Relaxed surfaces of CePd3S4 (Pm-3n)

Miller indices refer to the conventional cell with roughly a = 6.7 Å. A slab's termination, or an adsorbate's site, needn't be the most stable one. Unless it was free, the lattice is the bulk crystal's, which may come from another functional.

A (211) slab (8 Ce, 24 Pd and 32 S atoms), relaxed in RPBE:
64
Lattice="9.6132 0 0 0 11.7746 0 0 0 26.6775" pbc="T T F"
S 7.239 3.001 7.908
S 2.373 8.889 7.908
Pd 5.886 4.718 8.782
Pd 3.727 10.606 8.782
S 4.866 0.918 9.066
S 0.053 0.97 9.116
S 4.747 6.805 9.066
S 9.559 6.857 9.116
Pd 7.245 0.992 9.195
Pd 2.368 6.88 9.195
Ce 9.333 3.855 9.449
Ce 0.279 9.743 9.45
Pd 3.801 2.898 9.862
Pd 5.812 8.786 9.862
S 2.366 4.77 10.352
S 7.247 10.657 10.352
S 7.154 4.968 10.732
S 2.458 10.855 10.732
Pd 1.147 0.987 11.283
Pd 8.466 6.874 11.283
Ce 4.944 0.059 11.789
Ce 4.669 5.946 11.789
S 4.776 2.956 12.04
S 4.837 8.843 12.04
S 9.57 2.917 12.056
Pd 7.172 2.981 12.078
S 0.043 8.804 12.056
Pd 2.441 8.869 12.078
Pd 1.183 4.89 12.541
Pd 8.43 10.777 12.54
S 7.227 0.939 13.336
S 2.421 1.004 13.342
S 2.385 6.827 13.336
S 7.192 6.891 13.342
Pd 3.623 2.94 14.137
Pd 5.989 8.828 14.137
Pd 7.248 4.849 14.6
S 0.03 4.874 14.638
S 4.85 4.913 14.622
Pd 2.365 10.736 14.6
S 4.763 10.801 14.622
S 9.582 10.762 14.638
Ce 0.137 1.884 14.889
Ce 9.476 7.772 14.889
Pd 5.953 0.957 15.394
Pd 3.659 6.844 15.394
S 7.265 2.863 15.946
S 2.348 8.75 15.946
S 2.44 3.061 16.326
S 7.172 8.948 16.326
Pd 1.006 4.932 16.815
Pd 8.607 10.819 16.815
Ce 5.086 3.975 17.228
Ce 4.527 9.862 17.228
Pd 2.438 0.951 17.482
Pd 7.174 6.838 17.482
S 0.059 1.025 17.611
S 4.86 0.973 17.561
S 4.753 6.86 17.561
S 9.554 6.912 17.612
Pd 8.534 3.112 17.896
Pd 1.079 8.999 17.896
S 7.18 4.829 18.769
S 2.433 10.716 18.769

A (211) slab with O added as an adsorbate (8 Ce, 1 O, 24 Pd and 32 S atoms, net moment 1 μB), relaxed in RPBE with the first 46 atoms held:
65
Lattice="9.6132 0 0 0 11.7746 0 0 0 26.6775" pbc="T T F"
S 7.239 3.001 6.658
S 2.373 8.889 6.658
Pd 5.886 4.718 7.532
Pd 3.727 10.606 7.532
S 4.866 0.918 7.816
S 4.747 6.805 7.816
S 0.053 0.97 7.866
Pd 7.245 0.992 7.945
Pd 2.368 6.88 7.945
S 9.559 6.858 7.866
Ce 9.333 3.855 8.199
Ce 0.279 9.743 8.2
Pd 3.8 2.898 8.612
Pd 5.812 8.785 8.612
S 2.366 4.77 9.102
S 7.247 10.657 9.102
S 7.154 4.968 9.482
S 2.458 10.855 9.482
Pd 1.147 0.987 10.033
Pd 8.466 6.874 10.033
Ce 4.944 0.059 10.539
Ce 4.669 5.946 10.539
S 9.57 2.917 10.806
S 4.776 2.956 10.79
Pd 7.172 2.981 10.828
S 0.043 8.804 10.806
S 4.837 8.843 10.79
Pd 2.441 8.869 10.828
Pd 1.183 4.89 11.291
Pd 8.43 10.777 11.291
S 7.227 0.939 12.086
S 2.421 1.004 12.092
S 2.385 6.827 12.086
S 7.192 6.891 12.092
Pd 3.623 2.94 12.887
Pd 5.989 8.828 12.887
Pd 7.248 4.849 13.35
Pd 2.365 10.736 13.35
S 0.03 4.874 13.388
S 4.85 4.913 13.372
S 4.763 10.801 13.372
S 9.582 10.762 13.388
Ce 0.137 1.884 13.639
Ce 9.476 7.772 13.639
Pd 5.953 0.957 14.144
Pd 3.659 6.844 14.144
S 7.262 2.871 14.711
S 2.344 8.749 14.694
S 2.451 3.056 15.078
S 7.18 8.95 15.071
Pd 1.035 4.939 15.562
Pd 8.612 10.824 15.568
Ce 4.528 9.846 15.974
Ce 5.068 3.938 16.051
Pd 2.445 0.937 16.228
S 4.863 0.94 16.304
Pd 7.156 6.839 16.261
S 4.747 6.884 16.301
S 0.069 1.026 16.362
S 9.554 6.898 16.365
Pd 8.572 3.146 16.662
Pd 1.085 8.988 16.658
S 2.436 10.708 17.517
S 7.382 4.927 17.632
O 5.912 4.322 18.052

A (211) slab with CO added as an adsorbate (1 C, 8 Ce, 1 O, 24 Pd and 32 S atoms, net moment 0.9 μB), relaxed in RPBE with the first 46 atoms held:
66
Lattice="9.6132 0 0 0 11.7746 0 0 0 26.6775" pbc="T T F"
S 7.239 3.001 6.658
S 2.373 8.889 6.658
Pd 5.886 4.718 7.532
Pd 3.727 10.606 7.532
S 4.866 0.918 7.816
S 4.747 6.805 7.816
S 0.053 0.97 7.866
Pd 7.245 0.992 7.945
Pd 2.368 6.88 7.945
S 9.559 6.858 7.866
Ce 9.333 3.855 8.199
Ce 0.279 9.743 8.2
Pd 3.8 2.898 8.612
Pd 5.812 8.785 8.612
S 2.366 4.77 9.102
S 7.247 10.657 9.102
S 7.154 4.968 9.482
S 2.458 10.855 9.482
Pd 1.147 0.987 10.033
Pd 8.466 6.874 10.033
Ce 4.944 0.059 10.539
Ce 4.669 5.946 10.539
S 9.57 2.917 10.806
S 4.776 2.956 10.79
Pd 7.172 2.981 10.828
S 0.043 8.804 10.806
S 4.837 8.843 10.79
Pd 2.441 8.869 10.828
Pd 1.183 4.89 11.291
Pd 8.43 10.777 11.291
S 7.227 0.939 12.086
S 2.421 1.004 12.092
S 2.385 6.827 12.086
S 7.192 6.891 12.092
Pd 3.623 2.94 12.887
Pd 5.989 8.828 12.887
Pd 7.248 4.849 13.35
Pd 2.365 10.736 13.35
S 0.03 4.874 13.388
S 4.85 4.913 13.372
S 4.763 10.801 13.372
S 9.582 10.762 13.388
Ce 0.137 1.884 13.639
Ce 9.476 7.772 13.639
Pd 5.953 0.957 14.144
Pd 3.659 6.844 14.144
S 7.271 2.86 14.702
S 2.384 8.743 14.737
S 2.448 3.061 15.071
S 7.161 8.915 15.062
Pd 1.013 4.933 15.565
Pd 8.666 10.728 15.737
Ce 5.087 3.954 15.985
Ce 4.562 9.864 15.995
Pd 7.159 6.818 16.219
Pd 2.475 0.969 16.267
S 4.889 0.977 16.321
S 0.097 1.085 16.326
S 4.742 6.841 16.3
S 9.543 6.901 16.344
Pd 8.532 3.136 16.665
Pd 1.022 9.067 16.746
S 7.161 4.833 17.532
C 8.999 9.93 17.61
S 2.539 10.754 17.577
O 8.441 9.966 18.639

A (211) slab with CO added as an adsorbate (1 C, 8 Ce, 1 O, 24 Pd and 32 S atoms, net moment 0.1 μB), relaxed in RPBE with the first 46 atoms held:
66
Lattice="9.6132 0 0 0 11.7746 0 0 0 26.6775" pbc="T T F"
S 7.239 3.001 6.658
S 2.373 8.889 6.658
Pd 5.886 4.718 7.532
Pd 3.727 10.606 7.532
S 4.866 0.918 7.816
S 4.747 6.805 7.816
S 0.053 0.97 7.866
Pd 7.245 0.992 7.945
Pd 2.368 6.88 7.945
S 9.559 6.858 7.866
Ce 9.333 3.855 8.199
Ce 0.279 9.743 8.2
Pd 3.8 2.898 8.612
Pd 5.812 8.785 8.612
S 2.366 4.77 9.102
S 7.247 10.657 9.102
S 7.154 4.968 9.482
S 2.458 10.855 9.482
Pd 1.147 0.987 10.033
Pd 8.466 6.874 10.033
Ce 4.944 0.059 10.539
Ce 4.669 5.946 10.539
S 9.57 2.917 10.806
S 4.776 2.956 10.79
Pd 7.172 2.981 10.828
S 0.043 8.804 10.806
S 4.837 8.843 10.79
Pd 2.441 8.869 10.828
Pd 1.183 4.89 11.291
Pd 8.43 10.777 11.291
S 7.227 0.939 12.086
S 2.421 1.004 12.092
S 2.385 6.827 12.086
S 7.192 6.891 12.092
Pd 3.623 2.94 12.887
Pd 5.989 8.828 12.887
Pd 7.248 4.849 13.35
Pd 2.365 10.736 13.35
S 0.03 4.874 13.388
S 4.85 4.913 13.372
S 4.763 10.801 13.372
S 9.582 10.762 13.388
Ce 0.137 1.884 13.639
Ce 9.476 7.772 13.639
Pd 5.953 0.957 14.144
Pd 3.659 6.844 14.144
S 7.267 2.862 14.693
S 2.33 8.771 14.783
S 2.465 3.021 15.066
S 7.195 8.944 15.067
Pd 8.55 10.871 15.527
Pd 1.04 4.881 15.554
Ce 5.095 3.957 15.976
Ce 4.606 9.862 15.962
Pd 2.475 0.934 16.239
Pd 7.186 6.829 16.235
S 4.891 0.973 16.324
S 4.772 6.849 16.296
S 9.578 6.849 16.316
S 0.075 1.034 16.352
Pd 8.539 3.113 16.649
Pd 1.113 8.979 16.859
S 7.177 4.823 17.528
S 2.607 10.756 17.594
C 0.109 9.178 18.486
O 9.153 9.321 19.472
